Relaxed structures: HfTi3P2

One point defect at a time was put into HfTi3P2: P vacancy (next to 4 Hf and 5 Ti); P vacancy (next to 1 Hf and 8 Ti); Hf vacancy. The perfect cell has 30 atoms. Its lattice was held, and the atoms relaxed.

A neutral P vacancy (next to 4 Hf and 5 Ti) in HfTi3P2 (I4mm), 30-atom cell, relaxed in r2SCAN:
{"group": "I4", "cell": {"a": 8.099, "c": 14.075}, "sites": [["Hf", "2a", 0, 0, 0.5988], ["Hf", "8c", 0.1024, 0.6953, 0.0987], ["P", "2a", 0, 0, 0.7866], ["P", "8c", 0.0994, 0.6996, 0.2847], ["P", "8c", 0.1038, 0.6985, 0.5521], ["Ti", "2a", 0, 0, 0.2428], ["Ti", "4b", 0, 0.5, 0.4159], ["Ti", "8c", 0.0994, 0.2011, 0.9153], ["Ti", "8c", 0.1002, 0.2002, 0.4166], ["Ti", "8c", 0.1014, 0.6998, 0.7395]]}

A neutral P vacancy (next to 4 Hf and 5 Ti) in HfTi3P2 (I4mm), 30-atom cell, relaxed in PBEsol:
{"group": "I4", "cell": {"a": 8.025, "c": 13.978}, "sites": [["Hf", "2a", 0, 0, 0.5988], ["Hf", "8c", 0.1019, 0.6967, 0.0985], ["P", "2a", 0, 0, 0.7866], ["P", "8c", 0.0997, 0.6994, 0.2848], ["P", "8c", 0.1034, 0.6985, 0.552], ["Ti", "2a", 0, 0, 0.243], ["Ti", "4b", 0, 0.5, 0.4161], ["Ti", "8c", 0.0995, 0.2008, 0.9154], ["Ti", "8c", 0.1003, 0.2002, 0.4168], ["Ti", "8c", 0.1014, 0.6996, 0.7392]]}

A neutral P vacancy (next to 1 Hf and 8 Ti) in HfTi3P2 (I4mm), 30-atom cell, relaxed in r2SCAN:
{"group": "I4", "cell": {"a": 8.099, "c": 14.075}, "sites": [["Hf", "2a", 0, 0, 0.6054], ["Hf", "8c", 0.1006, 0.7007, 0.0992], ["P", "2a", 0, 0, 0.0472], ["P", "8c", 0.0994, 0.7002, 0.5513], ["P", "8c", 0.1064, 0.6995, 0.2842], ["Ti", "2a", 0, 0, 0.2405], ["Ti", "4b", 0, 0.5, 0.4165], ["Ti", "8c", 0.0993, 0.2002, 0.4167], ["Ti", "8c", 0.1, 0.2, 0.9156], ["Ti", "8c", 0.1063, 0.6848, 0.7396]]}

A neutral P vacancy (next to 1 Hf and 8 Ti) in HfTi3P2 (I4mm), 30-atom cell, relaxed in PBEsol:
{"group": "I4", "cell": {"a": 8.025, "c": 13.978}, "sites": [["Hf", "2a", 0, 0, 0.6058], ["Hf", "8c", 0.1007, 0.7006, 0.0991], ["P", "2a", 0, 0, 0.0473], ["P", "8c", 0.0995, 0.7001, 0.5511], ["P", "8c", 0.1066, 0.6995, 0.2842], ["Ti", "2a", 0, 0, 0.2404], ["Ti", "4b", 0, 0.5, 0.4164], ["Ti", "8c", 0.0992, 0.2002, 0.4168], ["Ti", "8c", 0.1, 0.1998, 0.9158], ["Ti", "8c", 0.1058, 0.6855, 0.7396]]}

A neutral Hf vacancy in HfTi3P2 (I4mm), 30-atom cell, relaxed in r2SCAN:
{"group": "I4", "cell": {"a": 8.099, "c": 14.075}, "sites": [["Hf", "8c", 0.1009, 0.6998, 0.4989], ["P", "2a", 0, 0, 0.1827], ["P", "2a", 0, 0, 0.4516], ["P", "8c", 0.0996, 0.7008, 0.9527], ["P", "8c", 0.1009, 0.7001, 0.6845], ["Ti", "2a", 0, 0, 0.6399], ["Ti", "4b", 0, 0.5, 0.3155], ["Ti", "8c", 0.0999, 0.1995, 0.8168], ["Ti", "8c", 0.1003, 0.6964, 0.1387], ["Ti", "8c", 0.1005, 0.1995, 0.3167]]}

A neutral Hf vacancy in HfTi3P2 (I4mm), 30-atom cell, relaxed in PBEsol:
{"group": "I4", "cell": {"a": 8.025, "c": 13.978}, "sites": [["Hf", "8c", 0.0996, 0.7, 0.4986], ["P", "2a", 0, 0, 0.1818], ["P", "2a", 0, 0, 0.4512], ["P", "8c", 0.0989, 0.7032, 0.9529], ["P", "8c", 0.1005, 0.7002, 0.6845], ["Ti", "2a", 0, 0, 0.6395], ["Ti", "4b", 0, 0.5, 0.3158], ["Ti", "8c", 0.0998, 0.199, 0.817], ["Ti", "8c", 0.1002, 0.6964, 0.1389], ["Ti", "8c", 0.1008, 0.1996, 0.3167]]}
